Relaxed structures: amorphous Sn61Mg18Zn14Hf7 oxide

A learned potential made each cell by melting and quenching, and DFT then relaxed it at 0 K.

A cell of the glass, with its volume free (Hf3Mg7O64Sn23Zn5), relaxed in r2SCAN+rVV10:
102
Lattice="10.711 0 0 0 10.711 0 0 0 10.711" pbc="T T T"
Zn 8.031 6.301 0.23
O 7.59 2.147 0.263
Mg 5.431 7.475 0.482
O 1.071 4.922 0.64
O 1.333 9.432 0.619
O 2.697 6.979 0.746
O 10.07 7.232 0.696
Sn 0.791 2.896 0.95
O 4.185 0.718 1.026
O 5.124 5.488 1.01
Sn 3.143 5.025 1.054
Sn 3.352 9.585 1.142
Sn 8.7 0.792 1.276
O 0.015 1.071 1.448
O 7.338 7.679 1.537
O 2.74 3.117 1.585
O 8.128 4.809 1.641
O 6.786 0.216 1.807
Mg 1.036 6.533 1.948
O 5.655 2.784 2.128
O 9.294 9.654 2.062
O 4.68 8.489 2.17
Sn 0.572 10.051 2.431
Sn 6.301 4.682 2.454
Sn 9.142 7.651 2.479
Zn 3.57 1.802 2.614
Mg 6.481 9.148 2.584
O 0.262 3.382 2.783
O 2.519 10.427 2.848
O 8.45 2.031 3.001
O 2.773 5.686 3.082
O 0.601 8.1 3.152
Sn 9.254 4.019 3.386
O 10.031 5.971 3.377
Sn 6.59 1.406 3.479
O 5.844 6.32 3.537
Mg 4.096 7.232 3.672
O 10.581 0.182 4.085
O 4.621 1.034 4.053
O 7.458 4.431 4.242
O 7.088 10.115 4.276
O 8.938 8.126 4.393
O 4.853 3.856 4.615
O 2.376 2.623 4.661
Zn 3.35 10.216 4.651
Sn 2.902 4.597 4.839
O 4.483 8.708 5.001
Hf 0.09 7.13 5.122
O 9.973 3.267 5.242
Sn 9.058 9.994 5.246
Sn 0.667 1.68 5.298
O 6.728 2.015 5.439
Sn 6.076 5.547 5.397
O 1.136 5.278 5.532
O 4.08 6.126 5.528
Sn 4.729 2.128 5.817
O 1.887 7.872 5.776
O 1.997 0.199 5.866
Sn 6.126 9.281 5.993
O 6.988 7.287 6.115
O 9.786 0.851 6.286
O 10.281 8.778 6.286
Mg 8.362 2.176 6.497
O 9.628 6.201 6.642
O 4.86 0.302 6.664
Mg 3.704 7.603 6.786
O 7.762 10.008 6.804
Sn 10.599 4.394 6.917
O 3.699 3.389 6.974
Sn 1.292 9.403 6.988
O 6.466 5.082 7.33
O 0.869 2.353 7.353
O 8.805 3.771 7.518
O 5.417 8.674 7.723
Sn 7.963 6.694 7.882
O 2.895 9.089 8.033
O 3.769 6.406 8.339
O 8.474 1.518 8.448
O 1.127 4.6 8.469
Hf 2.58 3.013 8.639
O 0.428 10.228 8.585
Hf 4.515 10.232 8.605
Zn 7.865 10.223 8.761
Sn 10.456 1.351 8.915
Sn 5.159 5.179 8.924
O 0.787 7.478 9.039
O 8.638 8.287 8.962
O 4.065 1.54 9.091
Sn 8.183 3.396 9.412
O 8.867 5.437 9.416
O 6.142 3.486 9.51
Zn 2.701 7.505 9.519
O 6.212 0.04 9.619
O 6.47 6.578 9.617
Mg 0.189 5.726 9.779
O 1.481 1.892 9.947
O 3.572 4.235 9.896
Sn 10.402 8.814 9.991
O 9.964 2.94 10.233
O 4.233 8.871 10.228
O 9.318 10.558 10.249
Sn 5.613 1.674 10.666

A cell of the glass, with its volume free (Hf2Mg7O62Sn23Zn5), relaxed in r2SCAN+rVV10:
99
Lattice="10.6297 0 0 0 10.6297 0 0 0 10.6297" pbc="T T T"
O 0.585 5.406 0.147
Sn 1.872 6.982 0.332
O 4.849 0.46 0.479
O 3.518 3.382 0.474
O 6.814 2.506 0.678
O 5.474 8.348 0.683
Sn 8.527 1.273 0.8
Sn 9.417 6.375 0.808
O 2.803 8.739 0.771
O 8.034 4.802 0.906
O 10.116 0.05 1.209
O 0.602 2.531 1.273
O 2.471 0.715 1.371
O 3.531 6.317 1.408
O 7.84 7.466 1.483
O 0.324 7.743 1.478
O 7.488 10.122 1.682
Sn 4.472 1.105 2.23
Sn 3.57 4.415 2.226
Sn 4.095 8.231 2.241
O 5.548 4.663 2.34
Sn 7.197 3.633 2.43
Sn 0.854 0.681 2.517
O 8.883 2.504 2.467
O 9.732 5.509 2.66
Sn 0.002 3.719 2.809
O 1.693 4.824 2.954
Sn 7.339 8.614 3.011
O 3.452 2.538 3.128
O 6.152 1.755 3.329
O 4.217 10.058 3.272
Zn 0.831 8.069 3.371
O 5.649 7.584 3.544
O 0.696 2.091 3.889
O 2.897 7.718 3.853
O 1.148 9.914 3.852
O 7.532 4.868 4.083
O 3.896 4.99 4.217
Mg 5.742 5.571 4.211
O 8.711 7.778 4.229
O 7.484 9.933 4.513
Sn 9.219 5.838 4.693
O 10.054 4.027 4.824
O 0.446 6.758 4.808
Sn 2.172 5.772 4.875
Zn 3.502 3.117 4.992
Mg 2.782 10.052 5.045
Hf 6.265 0.82 5.133
Zn 4.514 7.94 5.249
O 1.977 3.945 5.843
O 4.755 9.938 5.808
O 4.793 2.074 5.89
Sn 0.448 2.585 5.877
Sn 8.324 8.78 6.027
O 7.44 2.062 6.112
O 5.672 5.148 6.228
O 9.951 0.901 6.337
O 3.324 6.699 6.29
O 6.274 7.852 6.338
O 1.99 1.145 6.352
O 8.598 6.731 6.623
O 2.088 9.12 6.736
Sn 6.057 3.313 7.017
O 10.015 8.859 7.021
O 7.385 10.284 7.102
Sn 0.727 10.407 7.378
Sn 6.795 6.229 7.546
O 10.096 3.074 7.593
Sn 5.56 9.366 7.634
Zn 3.476 1.495 7.664
O 7.692 4.435 7.673
O 0.763 6.064 7.706
Sn 2.366 7.427 7.868
Hf 8.711 1.367 8.031
O 4.479 3.075 8.29
Mg 9.896 7.312 8.278
O 4.864 0.318 8.532
O 6.957 2.352 8.619
O 4.049 8.399 8.637
O 10.18 0.195 8.932
Sn 0.162 4.514 8.852
O 6.659 8.035 8.865
O 1.778 3.408 9.059
O 2.249 0.614 9.194
Zn 3.612 4.375 9.291
O 5.99 5.446 9.34
O 1.122 8.155 9.341
O 9.127 5.601 9.365
O 3.083 6.199 9.431
Sn 7.599 4.056 9.733
O 7.68 0.188 9.848
Mg 5.858 1.39 9.833
O 9.143 2.581 9.889
Mg 4.912 7.01 9.966
O 9.17 8.128 10.045
Mg 3.619 9.972 10.009
Mg 10.613 9.435 10.381
Sn 2.021 2.097 10.544
Sn 7.363 8.899 10.606

A cell of the glass, with its volume free (Hf3Mg6O64Sn23Zn6), relaxed in r2SCAN+rVV10:
102
Lattice="10.8033 0 0 0 10.8033 0 0 0 10.8033" pbc="T T T"
O 3.059 2.832 0.169
O 6.226 3.073 0.282
Hf 10.422 5.858 0.287
O 0.351 9.518 0.261
Mg 7.543 4.805 0.363
O 3.123 9.703 0.715
Zn 10.733 0.438 0.888
Sn 1.322 3.197 0.946
Sn 5.147 7.066 0.859
O 6.285 0.056 1.001
O 8.701 6.251 1.052
Sn 1.846 8.312 1.168
O 8.872 0.84 1.467
Sn 4.342 0.201 1.74
O 10.414 4.192 1.662
O 6.121 5.512 1.725
O 0.437 6.988 1.805
Sn 7.914 9.853 1.773
O 3.424 7.094 1.943
O 6.576 8.081 2.085
O 0.441 1.806 2.207
Sn 5.85 3.517 2.19
O 7.815 3.716 2.419
O 2.054 4.572 2.359
Sn 9.346 2.445 2.681
Mg 7.851 6.435 2.753
O 2.841 1.069 2.875
O 1.411 9.129 3.03
O 9.429 9.297 3.11
O 5.38 1.776 3.169
O 4.213 9.647 3.275
O 4.403 4.132 3.44
Hf 0.358 4.858 3.521
O 6.938 10.241 3.523
Sn 3.268 5.834 3.604
Sn 10.727 7.842 3.592
O 9.595 6.192 3.738
Sn 5.854 8.693 4.016
O 1.419 6.486 4.237
O 8.694 1.475 4.343
Sn 3.547 2.403 4.272
O 10.053 3.517 4.308
O 4.808 6.999 4.322
Sn 2.486 10.211 4.361
Mg 6.817 1.062 4.459
Zn 9.847 10.715 4.597
O 7.38 7.42 4.658
O 1.887 3.559 4.8
O 0.834 0.043 5.311
O 3.674 0.674 5.414
O 7 3.833 5.421
Zn 6.819 5.721 5.641
O 10.544 8.057 5.647
Mg 8.848 3.094 5.678
O 3.291 5.693 5.737
O 2.618 8.6 5.725
O 8.442 10.007 5.84
O 5.37 9.133 6.037
O 4.185 3.148 6.06
Sn 8.602 8.073 6.172
Sn 4.25 7.413 6.346
O 6.774 1.274 6.433
Sn 2.378 4.12 6.683
O 8.546 6.181 6.68
Sn 1.286 7.657 6.945
Sn 5.935 3.054 6.954
Zn 4.651 10.76 7.033
O 5.752 6.431 7.124
Mg 1.067 0.355 7.297
O 9.422 3.703 7.471
O 1.182 5.692 7.531
Hf 8.001 0.099 7.632
O 1.698 2.402 7.716
O 9.933 0.851 7.77
O 3.08 7.469 8.065
O 8.469 8.842 8.124
O 0.536 9.15 8.06
O 3.033 0.08 8.296
O 6.773 4.159 8.333
O 3.463 4.297 8.402
O 5.074 2.003 8.458
Sn 8.481 5.344 8.457
O 6.328 10.408 8.719
Zn 5.451 5.552 8.863
Sn 9.825 2.509 9.011
Sn 3.156 2.065 9.143
O 8.025 1.528 9.239
O 9.89 6.73 9.263
Sn 2.478 5.824 9.353
Mg 6.965 8.451 9.479
Sn 10.074 8.716 9.568
O 7.117 6.353 9.672
Zn 3.865 9.72 9.666
Sn 6.234 1.268 10.105
O 9.146 4.223 10.061
O 5.195 8.427 10.243
O 0.366 1.884 10.32
O 1.11 4.614 10.258
O 1.401 7.241 10.297
O 4.233 5.816 10.351
O 4.315 0.796 10.547
O 8.416 9.176 10.706

A cell of the glass, with its volume free (Hf3Mg7O64Sn23Zn5), relaxed in r2SCAN+rVV10:
102
Lattice="10.7431 0 0 0 10.7431 0 0 0 10.7431" pbc="T T T"
O 4.875 1.703 0.122
O 8.199 0.883 0.212
Sn 9.773 4.337 0.176
O 8.47 8.554 0.158
O 0.023 0.256 0.287
Mg 6.675 2.514 0.284
O 0.63 8.074 0.499
O 4.882 9.32 0.731
O 5.863 6.834 0.923
O 7.909 4.036 1.003
Sn 1.538 6.41 1.099
O 5.217 4.041 1.24
Sn 9.189 10.136 1.305
O 2.208 10.423 1.337
O 2.556 2.468 1.356
O 10.198 5.846 1.563
Sn 0.991 1.374 1.738
O 10.353 2.973 1.652
O 3.089 7.626 1.839
Mg 6.605 8.357 1.904
Sn 4.454 2.405 2.057
Sn 6.395 5.34 2.095
O 6.551 1.959 2.308
O 2.066 5.048 2.371
Sn 3.629 9.535 2.445
O 7.568 9.971 2.459
Mg 8.27 2.928 2.577
O 9.854 8.609 2.607
O 7.571 6.821 2.817
O 10.478 0.304 2.895
O 4.449 0.585 2.948
Zn 0.598 4.135 3.128
Sn 9.474 6.691 3.29
Sn 6.421 0.391 3.538
O 5.325 8.928 3.466
O 7.128 4.222 3.769
O 4.949 5.991 3.783
Mg 2.793 6.2 3.813
O 1.204 2.246 3.915
O 4.166 3.226 3.933
O 0.836 7.053 3.913
Sn 0.572 9.062 3.88
O 2.352 9.781 3.986
O 8.569 1.924 4.16
O 9.852 4.842 4.21
Sn 10.305 1.319 4.772
Hf 5.59 4.485 5.03
O 1.769 4.84 5.023
O 9.442 7.35 5.219
Sn 5.154 7.825 5.152
Sn 2.63 3.085 5.263
Mg 8.511 3.673 5.303
O 10.432 10.161 5.339
O 6.143 0.777 5.387
O 3.228 7.375 5.353
Hf 0.133 5.818 5.927
O 6.85 8.694 5.854
O 9.998 2.652 6.243
O 6.05 6.211 6.164
O 4.209 3.763 6.366
Mg 7.944 7.128 6.424
O 6.873 3.558 6.504
O 1.901 1.915 6.697
O 8.927 5.281 6.739
O 4.433 9.154 6.77
Sn 6.185 10.29 6.949
O 0.652 7.465 6.974
Sn 2.663 8.082 7.236
O 1.619 9.79 7.161
O 8.318 10.564 7.22
Hf 10.219 9.415 7.269
Zn 2.953 0.41 7.477
O 0.844 4.578 7.486
O 4.817 1.04 7.643
O 3.224 6.217 7.809
Sn 5.307 2.962 7.91
Zn 5.151 6.164 7.941
Sn 0.355 2.599 7.951
O 8.773 7.957 8.102
O 10.351 0.735 8.294
Sn 7.982 4.401 8.267
O 6.092 4.719 8.761
O 3.692 3.498 8.94
Sn 8.377 0.85 8.972
O 7.058 2.405 8.958
Sn 2.232 4.89 8.968
O 6.545 10.295 9.018
O 9.434 3.238 9.141
O 5.531 7.642 9.071
O 10.733 9.082 9.156
O 2.838 8.402 9.424
Zn 7.201 8.456 9.355
O 2.789 0.391 9.473
O 1.279 3.1 9.685
O 8.678 5.728 9.763
Sn 9.871 7.391 9.876
O 0.519 5.688 10.04
Zn 4.857 10.713 10.047
Mg 3.028 2.201 10.189
Sn 1.545 9.747 10.252
O 3.071 5.853 10.573
Sn 4.287 7.496 10.645

A cell of the glass, with its volume free (Hf2Mg7O62Sn23Zn5), relaxed in r2SCAN+rVV10:
99
Lattice="10.7103 0 0 0 10.7103 0 0 0 10.7103" pbc="T T T"
O 1.287 3.739 0.144
O 9.812 5.59 0.096
O 10.454 8.492 0.074
O 9.402 2.906 0.24
O 5.005 0.626 0.488
O 5.472 8.446 0.476
O 3.913 6.372 0.568
O 7.268 5.964 0.783
Sn 1.01 9.874 0.901
Sn 6.574 9.991 0.857
O 4.001 3.277 1.061
O 6.753 3.428 1.163
Mg 2.738 4.917 1.346
Sn 0.109 6.875 1.3
Mg 3.645 8.178 1.347
O 7.727 0.881 1.415
Sn 3.372 1.497 1.763
Sn 10.646 3.453 1.76
O 1.606 8.137 2.191
O 2.543 10.429 2.244
O 0.836 5.251 2.324
O 1.659 2.297 2.47
Sn 7.071 4.911 2.539
O 7.562 9.22 2.492
O 10.451 10.012 2.524
Zn 6.396 2.118 2.773
O 9.021 4.566 2.817
O 9.811 1.912 2.988
Sn 8.74 0.195 3.063
O 9.803 7.193 3.133
O 4.748 1.063 3.202
O 4.238 8.282 3.187
O 3.514 5.093 3.328
O 6.489 6.53 3.536
Sn 2.643 9.18 3.846
O 6.289 3.709 3.864
O 7.193 0.884 4.15
Zn 4.571 6.603 4.12
Mg 10.636 8.746 4.086
O 0.529 3.707 4.229
Hf 7.651 8.027 4.163
Hf 0.706 1.721 4.269
Sn 10.159 5.43 4.314
Sn 5.458 0.007 4.837
Sn 2.62 4.235 4.829
O 9.058 9.69 4.8
O 1.123 10.512 4.835
O 6.248 8.917 5.136
O 2.404 2.305 5.301
O 1.484 8.185 5.262
O 8.911 6.959 5.411
O 3.6 10.024 5.416
O 1.231 5.572 5.47
Mg 6.189 3.536 5.76
O 10.06 1.614 5.873
O 3.835 6.609 5.948
O 9.28 4.534 5.96
O 5.232 1.462 6.181
O 4.161 3.978 6.349
O 6.55 5.407 6.627
Sn 9.239 10.66 6.644
Sn 1.855 9.918 6.683
Sn 1.925 6.825 6.8
O 7.471 2.573 6.895
Zn 3.481 2.138 6.958
O 7.389 10.33 7.147
Sn 8.429 6.001 7.159
Sn 9.418 3.027 7.318
O 10.652 9.511 7.405
Sn 4.754 5.623 7.509
O 2.442 0.658 7.918
Sn 6.341 1.202 7.877
O 2.451 8.436 7.869
O 0.143 6.512 7.951
O 9.373 1.237 8.345
O 0.546 3.374 8.256
O 2.832 5.727 8.301
O 8.227 7.609 8.303
Mg 6.707 8.86 8.385
O 5.266 10.219 8.501
O 8.793 4.566 8.565
O 5.266 7.292 8.677
O 4.539 2.061 8.792
Zn 10.03 8.171 8.9
O 5.573 4.729 9.4
Sn 0.536 5.076 9.427
Sn 3.688 0.073 9.516
Mg 2.893 7.372 9.54
O 7.056 2.021 9.609
Zn 1.04 2.071 9.708
O 7.765 9.991 9.97
Sn 8.787 1.076 10.298
Sn 5.411 2.957 10.405
Mg 8.254 4.454 10.467
Sn 5.694 6.525 10.486
O 2.767 9.18 10.489
O 0 0.576 10.607
O 1.526 6.435 10.566
O 2.464 1.12 10.673

A cell of the glass, with its volume free (Hf3Mg7O64Sn23Zn5), relaxed in r2SCAN+rVV10:
102
Lattice="10.7276 0 0 0 10.7276 0 0 0 10.7276" pbc="T T T"
O 6.72 9.076 0.013
Sn 5.01 2.695 0.135
O 10.033 7.299 0.141
Sn 2.245 9.919 0.17
O 10.455 4.856 0.433
Zn 6.745 0.332 0.466
O 5.458 4.539 0.722
O 4.353 7.11 0.684
Sn 8.314 7.987 0.959
O 9.188 9.851 1.028
Sn 9.644 3.215 1.072
Sn 0.888 6.256 1.189
O 2.403 4.923 1.295
Zn 1.818 1.896 1.492
O 8.817 1.507 1.613
O 3.681 2.017 1.564
O 6.238 1.964 1.606
O 3.535 9.811 1.621
O 1.152 0.014 1.824
Zn 4.154 5.494 1.778
Sn 5.147 8.553 1.753
O 6.69 7.245 1.997
O 1.178 7.99 2.161
O 6.048 10.25 2.298
O 0.41 2.745 2.539
O 8.306 4.147 2.538
Hf 10.003 0.229 2.628
O 9 6.961 2.657
Sn 4.879 1.095 2.99
Mg 7.649 2.342 3.033
O 0.449 5.591 3.206
Hf 7.372 5.748 3.243
Mg 2.349 9.324 3.185
O 5.216 5.371 3.482
O 4.128 8.244 3.598
Sn 10.673 7.501 3.748
O 9.671 9.321 3.772
O 9.034 1.278 4.116
O 3.4 2.266 4.137
O 6.052 2.471 4.22
Sn 0.879 3.868 4.173
Sn 4.532 3.833 4.557
Mg 3.239 6.713 4.56
O 1.963 10.612 4.603
O 2.655 4.813 4.689
O 6.859 8.259 4.666
O 5.082 0.111 4.798
O 1.658 7.93 4.793
O 7.586 5.495 5.192
Sn 5.1 8.93 5.297
O 0.514 2.282 5.417
O 9.758 7.356 5.521
Sn 8.51 8.948 5.577
Mg 2.395 1.516 5.655
O 10.718 4.846 5.843
Mg 6.351 1.27 5.902
Sn 9.527 1.189 6.079
O 4.498 7.086 6.077
Sn 1.54 9.515 6.198
O 7.814 10.657 6.18
O 10.304 9.977 6.312
O 5.196 4.38 6.351
Sn 9.017 5.824 6.579
O 7.951 2.394 6.658
Mg 6.153 6.095 6.677
O 3.592 9.342 6.707
O 2.469 3.163 6.99
O 4.751 1.588 7.136
O 7.733 7.48 7.099
Sn 1.297 4.847 7.335
O 2.109 0.518 7.414
O 1.529 8.026 7.6
Sn 4.318 3.436 7.837
O 5.791 9.585 7.844
O 8.085 4.807 7.978
O 3.008 5.62 8.02
Sn 3.594 7.605 7.996
O 10.115 1.366 8.107
O 10.377 6.132 8.157
Hf 4.204 0.063 8.408
Sn 7.84 2.812 8.593
O 5.435 6.887 8.574
Sn 1.268 1.875 8.768
Sn 7.039 8.354 8.816
O 9.05 9.04 8.936
O 5.958 3.357 9.022
O 0.821 3.827 8.96
Sn 0.164 7.864 9.115
O 3.452 9.081 9.428
O 7.848 0.972 9.588
O 3.442 3.333 9.64
Mg 9.099 5.407 9.727
O 0.618 9.727 9.782
Sn 9.595 0.113 9.878
O 2.63 0.881 9.89
O 5.185 0.854 9.971
Zn 2.391 4.907 10.044
O 1.689 6.844 10.098
O 7.641 6.753 10.101
O 8.426 3.628 10.28
Zn 5.786 6.052 10.358
O 0.115 1.715 10.6
